Hexagonal InGeP from first principles

InGeP was modelled from NaGeP (P63mc; itself a constructed crystal) by replacing Na by In.

Structure relaxed by r2SCAN in the program VASP. Relaxed separately: PBEsol (VASP) and the machine-learned potential PET-MAD-S 1.6.

Computing times, on virtual CPUs of a shared Intel Xeon server
Method | k-points | One run
r2SCAN (VASP) | 12×12×3 | not given
r2SCAN (GPAW) | 12×12×3 | 2.3 min on 2 CPUs
PBEsol (VASP) | 12×12×3 | not given
MS2 (GPAW) | 12×12×3 | 2.2 min on 2 CPUs
HSE06 (VASP) | 7×7×2 | not given
PET-MAD-S 1.6 | n/a | under 1 s on 1 CPU
One run is the wall time to compute the 6-atom cell from scratch, at fixed geometry with those k-points, plus any analysis of its bands, orbitals and charges, which differs between methods.

The formation energy's elemental references include orthorhombic P. The density of states is a broadened average over interpolated bands, and can be 20% or more from the value at the Fermi level itself.

Hexagonal, P63mc (No. 186), with a = 3.679 Å, c = 11.224 Å
In 2b (1/3, 2/3, 0.0003)
P 2b (1/3, 2/3, 0.3163)
Ge 2a (0, 0, 0.2077)

Property | Method and value
Formation energy (eV/atom) | r2SCAN gives 0.078, PBEsol gives 0.031, PET-MAD-S 1.6 gives 0.046
Volume per atom (Å³) | r2SCAN gives 21.92, PBEsol gives 21.00, PET-MAD-S 1.6 gives 22.20
Density of states at E_F (states/eV per atom) | r2SCAN gives 0.37, PBEsol gives 0.39

It has no band gap in r2SCAN.

At 0 K, PET-MAD-S 1.6 finds a vibration that is very soft or unstable. In r2SCAN it is unstable against its elements.